Relaxed structures: amorphous Hf64Lu30Ti6 oxide

A learned potential made each cell by melting and quenching, and DFT then relaxed it at 0 K.

A cell of the glass, with its volume free (Hf22Lu10O63Ti2), relaxed in r2SCAN+rVV10:
97
Lattice="10.6696 0 0 0 10.6696 0 0 0 10.6696" pbc="T T T"
Lu 8.595 4.608 0.094
Hf 9.409 7.898 0.091
Hf 1.848 9.737 0.146
O 7.723 6.603 0.208
O 2.551 6.105 0.282
O 1.009 0.953 0.446
O 10.367 3.146 0.452
O 3.616 0.216 0.767
Hf 4.693 2.272 0.753
O 6.297 0.912 0.86
Hf 1.222 4.608 0.852
O 7.893 9.22 0.9
O 5.008 6.838 1.028
O 10.645 9.276 1.074
O 2.908 3.335 1.18
O 5.891 3.707 1.466
O 5.555 9.257 1.631
O 8.887 0.97 1.675
Hf 6.807 7.513 1.74
O 2.331 8.742 1.914
Hf 0.029 1.65 1.973
O 8.641 4.397 2.211
O 9.273 7.203 2.212
Lu 3.28 6.645 2.373
Hf 7.247 10.582 2.399
Hf 3.958 9.967 2.639
O 0.765 3.492 2.725
O 0.995 6.244 2.665
Hf 0.316 8.344 2.826
O 4.261 1.625 2.904
O 1.635 0.924 3.226
Hf 2.71 2.931 3.231
Hf 6.829 4.153 3.183
O 6.315 6.14 3.212
O 7.178 1.875 3.496
Hf 9.747 5.543 3.455
O 3.337 4.86 3.649
O 4.135 8.141 3.586
O 7.383 8.702 3.559
O 9.964 9.948 3.702
O 5.572 10.456 3.842
Ti 5.646 1.565 4.423
O 5.449 3.48 4.509
O 1.523 8.702 4.453
O 8.181 4.983 4.705
O 9.897 7.335 4.652
Lu 5.744 7.66 4.812
Hf 1.066 10.625 5.013
Hf 8.708 9.032 5.103
O 2.854 2.721 5.236
O 10.654 4.796 5.164
O 0.101 1.792 5.347
Hf 4.127 4.593 5.646
O 7.717 0.024 5.68
Lu 1.062 6.821 5.713
O 5.319 1.137 6.179
Hf 1.136 3.392 6.192
O 5.482 5.999 6.213
O 2.572 0.042 6.319
O 2.304 5.128 6.293
O 10.14 10.026 6.312
O 7.325 8.037 6.395
O 4.548 8.598 6.416
Hf 8.966 4.741 6.591
Lu 9.048 1.454 6.655
O 7.705 3.138 6.741
O 4.531 3.433 7.15
Lu 6.185 9.97 7.075
O 1.223 8.357 7.152
Hf 3.747 1.565 7.425
O 10.483 6.076 7.446
O 10.192 3.322 7.477
O 1.988 2.41 7.729
Hf 3.089 8.992 7.71
Ti 6.412 6.718 7.756
O 7.804 5.559 8.033
Hf 10.587 9.517 8.235
O 2.933 6.858 8.268
O 4.34 10.519 8.293
Lu 6.287 3.552 8.358
O 9.77 0.79 8.64
O 6.895 0.139 8.848
O 5.428 5.495 8.888
Hf 1.112 6.243 8.937
O 5.769 8.044 8.894
O 1.632 10.441 8.877
O 8.964 8.717 9.005
Lu 0.649 2.202 9.303
O 4.705 2.237 9.441
O 1.397 4.314 9.517
O 0.712 8.134 9.728
O 7.773 2.959 9.771
Hf 4.222 6.765 9.869
O 3.47 8.722 9.898
Lu 8.207 0.956 10.208
Lu 5.346 9.984 10.17
O 10.375 5.928 10.608

A cell of the glass, with its volume free (Hf22Lu10O63Ti2), relaxed in r2SCAN+rVV10:
97
Lattice="10.6933 0 0 0 10.6933 0 0 0 10.6933" pbc="T T T"
O 3.226 7.09 0.187
Hf 8.353 8.823 0.231
Hf 2.93 0.094 0.33
Hf 10.647 0.815 0.737
O 1.721 1.952 0.684
O 5.351 3.951 0.804
Hf 7.043 5.347 0.875
O 5.49 6.697 0.937
O 6.586 9.335 0.889
O 8.561 3.92 0.958
Lu 1.242 6.134 0.958
O 8.202 6.942 1.078
O 4.106 9.257 1.278
O 9.557 9.954 1.371
O 4.233 1.132 1.64
O 3.165 5.072 1.569
O 10.458 7.474 1.644
O 6.806 1.32 1.776
O 1.515 10.501 1.864
O 10.029 1.922 2.346
Hf 4.068 7.306 2.299
Hf 5.661 10.432 2.412
O 0.164 4.92 2.572
Lu 8.016 2.819 2.734
Hf 4.396 3.881 2.731
Hf 9.318 6.313 2.792
O 7.594 5.081 2.905
O 2.175 7.306 2.855
Lu 0.522 8.94 2.997
Lu 2.657 0.99 3.286
O 2.731 3.183 3.549
O 4.724 5.68 3.535
Hf 0.343 3.168 3.605
O 5.105 8.619 3.567
O 8.039 7.601 3.922
O 5.973 3.19 3.994
O 4.472 0.407 4.135
O 6.954 10.366 4.099
O 10.586 7.058 4.232
O 2.123 9.827 4.366
O 9.247 3.387 4.567
O 1.206 1.595 4.818
Lu 1.862 6.109 4.806
Ti 6.89 8.615 4.798
O 10.183 9.533 4.847
Lu 6.539 5.401 4.86
O 0.856 4.233 5.207
Hf 3.853 9.322 5.271
Lu 6.033 1.35 5.429
O 5.789 7.364 5.62
O 3.215 7.521 5.603
O 8.514 5.904 5.945
Hf 9.768 7.808 5.929
Hf 0.777 10.581 6.001
Lu 2.437 3.053 6.247
O 3.177 5.034 6.288
Hf 9.866 4.417 6.42
O 7.923 8.563 6.523
O 5.281 10.188 6.472
O 4.388 2.008 6.631
O 0.422 6.313 6.58
O 5.925 5.181 6.902
O 2.631 9.975 6.93
O 7.389 0.72 7.018
O 10.289 1.01 6.986
Hf 4.334 6.501 7.09
O 0.22 8.911 7.248
O 8.824 3.244 7.643
O 0.859 3.821 7.724
O 2.121 1.618 7.871
Hf 6.789 9.628 7.948
Hf 3.924 0.571 7.96
Lu 7.426 6.256 7.99
O 5.171 8.273 8.005
O 2.575 7.084 8.138
Hf 8.835 1.247 8.261
O 9.561 5.557 8.366
Hf 1.042 5.745 8.483
Hf 1.58 8.774 8.753
O 5.646 0.06 9.216
O 4.982 6.179 9.201
O 8.516 10.125 9.246
O 2.818 4.523 9.45
O 7.141 7.998 9.383
Hf 1.667 2.766 9.494
O 3.417 9.53 9.454
O 7.718 2.259 9.703
Hf 9.137 3.906 9.677
O 7.4 5.014 9.672
O 3.681 1.645 9.765
O 10.333 2.036 9.758
O 0.616 7.33 9.751
O 1.089 10.34 10.024
Hf 5.02 8.201 10.082
O 0.43 4.552 10.236
Ti 4.041 5.341 10.529
Lu 5.87 1.848 10.583

A cell of the glass, with its volume free (Hf22Lu10O63Ti2), relaxed in r2SCAN+rVV10:
97
Lattice="10.7873 0 0 0 10.7873 0 0 0 10.7873" pbc="T T T"
O 0.787 7.57 0.378
Hf 2.289 1.101 0.544
O 4.205 4.62 0.47
O 3.059 9.95 0.535
O 9.478 8.923 0.571
O 8.925 1.046 0.71
O 4.503 1.642 0.739
Lu 8.702 4.979 0.687
Hf 2.135 5.379 0.757
Ti 5.338 3.246 0.862
O 7.324 3.147 1.042
O 3.281 7.182 1.107
O 5.506 9.367 1.05
O 0.729 10.66 1.135
Lu 7.545 9.125 1.717
O 8.846 6.796 1.976
Ti 10.493 7.583 1.998
O 2.072 3.907 2.121
O 9.535 3.751 2.298
O 7.208 0.415 2.486
O 2.55 1.078 2.498
Hf 8.702 1.907 2.547
O 0.91 6.207 2.541
O 6.332 7.486 2.572
Hf 4.386 8.299 2.555
O 5.293 3.449 2.681
O 2.684 9.084 3.314
Lu 1.116 10.554 3.27
Lu 3.372 2.704 3.438
O 0.035 8.642 3.367
Lu 0.397 4.266 3.544
O 10.225 1.188 3.602
O 3.878 6.721 3.831
O 7.846 9.134 3.975
Hf 7.463 7.152 4.201
O 5.136 9.427 4.218
Lu 1.796 7.429 4.282
Hf 6.544 10.732 4.321
O 7.817 2.208 4.398
Hf 6.241 3.418 4.444
O 6.374 5.4 4.369
O 9.291 6.451 4.592
O 5.157 1.637 4.671
O 1.586 2.631 4.773
O 3.868 4.119 4.974
O 1.371 5.486 5.255
Hf 4.635 5.936 5.47
O 10.157 3.867 5.555
Lu 10.31 1.687 5.719
O 6.336 7.298 6.042
O 1.049 0.002 6.147
Hf 10.104 5.814 6.238
O 0.718 7.737 6.21
Hf 2.053 3.83 6.325
O 3.456 7.597 6.271
O 5.954 3.718 6.441
O 6.476 10.689 6.38
O 9.27 10.574 6.507
Lu 5.181 1.674 6.83
Lu 4.956 9.061 6.817
O 3.775 0.049 6.894
O 3.432 5.255 7.126
O 8.313 5.274 7.075
Hf 10.782 9.389 7.242
O 0.798 2.498 7.517
O 3.374 2.702 7.496
Hf 2.094 6.75 7.538
O 9.456 7.414 7.619
Hf 2.219 0.909 7.769
O 7.21 1.919 7.849
O 0.76 5.13 7.757
Hf 7.853 10.637 7.938
Hf 7.17 3.978 8.014
Hf 7.415 7.011 7.978
O 6.786 8.869 8.182
O 6.009 5.617 8.437
O 1.045 8.059 8.736
O 0.926 10.515 8.798
O 9.418 9.433 8.945
O 9.192 1.12 8.984
Lu 4.098 4.474 9.058
O 4.105 9.013 9.063
Hf 0.277 3.601 9.322
O 2.906 6.41 9.428
O 3.296 0.936 9.495
O 8.798 3.704 9.485
O 5.95 3.239 9.662
O 6.668 0.265 9.758
Hf 9.984 7.616 9.769
O 8.259 6.61 9.871
O 2.125 3.964 9.959
Hf 7.72 1.979 10.107
Hf 2.585 8.258 10.316
Hf 4.807 10.468 10.312
Hf 10.264 0.025 10.354
O 0.6 1.908 10.378
O 10.745 5.188 10.674

A cell of the glass, with its volume free (Hf22Lu12O66Ti2), relaxed in r2SCAN+rVV10:
102
Lattice="10.9158 0 0 0 10.9158 0 0 0 10.9158" pbc="T T T"
Hf 9.854 3.856 0.213
Lu 4.039 7.559 0.22
O 3.388 1.751 0.28
O 3.889 9.758 0.263
O 1.127 3.809 0.439
O 3.918 4.535 0.401
O 1.995 6.714 0.533
Lu 10.355 9.878 0.632
O 1.163 0.325 0.803
Lu 7.635 1.197 0.904
Lu 8.399 7.017 0.917
O 5.737 6.534 1.01
Hf 5.924 4.499 1.202
Hf 3.069 0.053 1.545
O 10.252 7.952 1.489
O 9.543 2.51 1.646
Lu 2.914 3.433 1.931
O 9.847 5.211 1.901
O 6.8 2.882 1.985
Hf 0.608 6.43 1.992
O 7.3 8.42 2.119
O 9.254 10.821 2.173
O 6.348 0.3 2.366
O 7.272 5.485 2.542
O 4.171 7.719 2.768
O 3.718 1.523 2.889
O 1.887 5.04 2.857
O 4.715 4.268 3.033
Hf 6.093 7.148 3.077
O 1.093 2.36 3.235
O 2.52 10.038 3.166
Hf 10.07 1.476 3.308
O 1.169 7.822 3.33
Lu 5.715 1.938 3.585
Lu 7.569 10.034 3.594
Hf 8.856 5.059 3.735
O 8.588 7.031 4.085
O 10.765 5.793 4.246
Hf 2.857 8.21 4.216
Hf 1.004 4.102 4.381
Lu 2.285 0.871 4.454
O 9.917 3.334 4.453
O 8.543 1.03 4.561
O 0.183 0.212 4.651
O 6.308 8.523 4.659
Lu 10.598 7.89 4.948
O 2.817 3.3 5.022
O 6.053 6.064 4.987
Hf 4.515 4.775 5.08
O 5.954 0.285 5.21
O 3.106 6.371 5.186
O 8.875 9.216 5.32
O 5.563 3.089 5.498
O 3.409 9.756 5.6
O 8.336 5.002 5.729
Hf 7.785 7.109 5.927
Hf 9.583 0.006 6.111
O 1.531 8.19 6.078
Hf 5.335 9.512 6.171
O 2.3 1.087 6.537
O 0.729 3.976 6.465
Hf 9.608 3.713 6.635
O 9.731 7.117 6.751
Lu 6.113 1.621 6.951
O 4.616 7.599 7.047
O 10.071 1.816 7.088
Hf 2.491 3.01 7.078
O 3.57 4.754 7.096
Hf 2.673 6.884 7.319
O 6.92 8.491 7.267
Hf 1.894 10.054 7.322
O 10.851 10.062 7.413
O 8.039 0.173 7.567
O 7.774 2.889 7.651
O 5.265 10.626 7.81
O 7.74 6.347 8.128
O 4.355 2.367 8.201
Ti 5.911 7.133 8.27
O 5.682 5.263 8.393
O 0.975 6.28 8.415
O 2.652 8.642 8.43
O 9.544 4.597 8.472
Hf 9.815 6.651 8.691
Hf 9.024 1.499 8.856
O 2.166 0.488 8.998
Hf 7.436 4.399 9.036
O 2.169 3.611 9.082
Lu 7.413 9.676 9.164
Hf 4.24 4.182 9.284
O 3.346 6.145 9.335
Lu 4.402 0.397 9.608
O 5.782 8.134 9.72
O 10.633 2.312 9.766
O 8.974 8.1 9.907
Ti 1.587 5.46 10.074
O 6.454 0.423 10.159
O 8.275 2.755 10.216
O 5.939 3.602 10.231
O 9.05 10.89 10.202
Hf 1.545 1.859 10.267
O 10.683 5.808 10.517
O 8.07 5.146 10.805

A cell of the glass, with its volume free (Hf23Lu10O65Ti2), relaxed in r2SCAN+rVV10:
100
Lattice="10.8367 0 0 0 10.8367 0 0 0 10.8367" pbc="T T T"
O 0.272 7.473 0.113
Hf 9.071 0.094 0.248
O 7.44 9.419 0.176
Lu 4.91 3.395 0.313
O 3.375 1.928 0.646
O 2.913 6.472 0.606
Ti 1.902 8.143 0.586
O 1.344 9.948 0.551
O 8.336 6.109 0.656
Hf 6.531 7.535 0.788
O 4.834 8.653 0.822
Hf 10.358 5.767 0.984
Hf 7.42 4.45 1.641
O 5.393 0.116 1.658
O 1.168 1.363 1.706
O 5.931 5.854 1.759
O 6.272 2.81 1.948
O 9.886 9.799 1.876
O 8.469 1.183 1.992
O 9.399 4.169 2.064
O 3.736 4.107 2.21
O 1.049 5.237 2.199
O 2.284 8.517 2.377
Hf 2.949 2.239 2.586
Lu 10.332 2.323 2.636
Hf 2.865 5.818 2.564
O 7.212 8.222 2.59
O 9.829 6.877 2.715
Hf 4.271 9.399 2.667
Hf 0.919 10.252 2.69
Hf 6.624 1.12 2.941
O 2.944 0.146 3.068
O 4.38 7.39 3.329
Hf 9.084 8.618 3.398
O 7.379 4.746 3.743
O 4.591 1.953 3.8
O 1.609 2.939 3.838
Lu 6.408 6.623 3.934
O 10.685 0.736 4.029
Lu 9.481 5.18 4.099
O 0.213 9.031 4.228
O 5.49 10.325 4.176
O 7.11 2.043 4.643
O 2.485 6.031 4.626
O 9.918 3.073 4.698
O 8.073 10.091 4.652
O 8.359 7.172 4.801
O 3.192 9.178 4.785
Hf 3.805 0.512 5.138
Lu 5.542 3.422 5.153
Ti 3.787 7.424 5.172
O 5.061 5.532 5.269
Lu 8.878 1.142 5.476
O 1.865 0.426 5.649
Hf 0.83 2.217 5.573
O 10.498 5.807 5.896
O 5.486 7.92 5.911
Hf 1.34 9.302 5.963
Hf 6.507 9.848 6.066
O 3.75 2.32 6.186
Hf 1.576 5.63 6.497
O 2.53 7.65 6.575
Hf 9.067 7.055 6.679
O 4.653 10.507 6.707
O 10.39 1.474 6.946
O 1.187 3.679 6.92
O 10.614 8.398 6.869
O 7.275 0.737 7.039
O 7.823 8.698 7.07
O 7.71 5.705 7.256
Lu 5.599 5.906 7.345
O 5.752 3.573 7.414
O 3.367 5.037 7.439
O 1.558 9.793 7.934
Hf 3.662 3.049 8.09
Lu 3.765 9.216 8.297
O 8.61 3.234 8.375
O 1.141 6.337 8.36
Hf 6.988 2.161 8.457
O 4.431 7.158 8.63
Lu 10.705 2.797 8.721
O 9.338 7.208 8.756
O 5.937 9.611 8.838
O 2.054 2.117 8.942
Hf 0.313 8.365 8.867
Hf 7.823 8.702 9.087
Hf 2.937 6.149 9.338
O 5.099 1.922 9.382
Lu 8.346 5.232 9.361
O 9.645 9.639 9.543
O 2.32 8.188 9.638
O 6.848 7.05 9.652
O 3.694 4.34 9.766
O 3.6 10.606 9.949
O 7.436 0.942 10.079
O 10.336 4.595 10.142
O 10.559 1.297 10.353
O 6.9 4.004 10.472
Hf 5.562 10.743 10.463
Hf 1.939 0.883 10.551

A cell of the glass, with its volume free (Hf22Lu10O63Ti2), relaxed in r2SCAN+rVV10:
97
Lattice="10.7934 0 0 0 10.7934 0 0 0 10.7934" pbc="T T T"
Hf 7.15 10.095 0.128
O 9.336 2.121 0.246
O 5.98 6.303 0.23
O 0.25 7.11 0.367
O 8.264 8.387 0.473
O 3.115 8.77 0.809
O 0.354 9.807 0.761
Hf 6.186 4.468 0.968
Hf 3.268 2.689 1.101
Hf 4.892 7.934 1.095
O 1.432 1.582 1.266
O 8.16 4.129 1.259
Hf 0.676 5.114 1.267
O 7.709 0.344 1.747
Hf 9.822 8.378 1.654
O 5.855 9.478 1.79
O 4.144 0.967 1.881
Hf 8.504 2.184 2.066
Lu 2.311 10.482 2.144
O 6.432 2.414 2.195
O 4.559 4.018 2.372
O 2.078 3.894 2.457
O 10.297 3.856 2.451
O 9.559 6.523 2.628
O 4.398 6.722 2.596
O 1.62 6.41 2.674
Hf 5.897 0.428 2.938
O 6.81 5.229 2.997
Ti 8.654 4.848 3.112
O 9.989 1.225 3.233
Hf 0.831 2.442 3.335
O 0.303 9.201 3.349
Hf 3.279 5.359 3.394
O 8.667 8.865 3.41
O 3.052 9.105 3.648
O 2.34 1.212 3.784
Hf 5.94 3.57 3.914
O 8.052 3.103 3.96
Hf 1.59 7.869 4.099
O 5.352 9.83 4.364
O 7.6 0.251 4.579
O 5.349 1.741 4.578
Hf 9.173 7.296 4.644
Hf 9.593 10.489 4.596
O 4.081 4.136 4.92
O 9.053 5.243 4.863
O 1.05 3.161 5.16
O 2.844 6.379 5.168
O 0.221 6.989 5.316
Ti 3.909 9.324 5.351
Lu 3.22 2.087 5.509
O 0.459 0.287 5.716
O 7.477 7.037 5.65
Lu 6.874 9.046 5.673
O 6.358 3.969 5.976
O 9.227 8.972 5.966
O 2.052 8.671 6.108
Lu 7.227 1.829 6.153
O 3.608 0.069 6.285
O 4.915 8.5 6.587
O 9.023 0.69 6.676
Lu 10.623 2.281 6.748
Hf 4.591 4.911 6.822
Lu 7.953 5.168 6.796
Hf 1.46 6.461 6.843
Hf 1.759 10.438 7.189
O 1.944 1.784 7.359
O 8.663 3.176 7.496
O 10.662 5.401 7.512
O 5.889 1.165 7.613
O 2.669 5.047 7.656
O 4.244 3.225 7.798
O 5.949 5.935 7.782
O 7.107 9.322 7.822
Hf 9.079 9.839 7.98
Lu 5.034 10.017 8.34
O 1.219 7.334 8.595
O 0.294 10.234 8.619
O 9.141 7.933 8.707
O 2.926 9.791 8.742
O 0.178 2.646 8.949
Hf 2.224 3.295 8.853
O 8.373 5.468 8.993
Hf 10.259 6.399 9.248
Lu 7.001 7.198 9.222
Hf 5.347 2.251 9.303
Hf 8.946 3.515 9.577
O 8.704 10.733 9.743
O 3.185 1.899 9.894
O 6.955 3.275 9.913
O 5.689 8.706 10.044
O 5.722 0.495 10.123
Lu 1.625 8.758 10.106
Lu 0.028 0.851 10.392
O 10.244 4.785 10.503
O 4.663 3.623 10.723
O 1.984 4.221 10.714
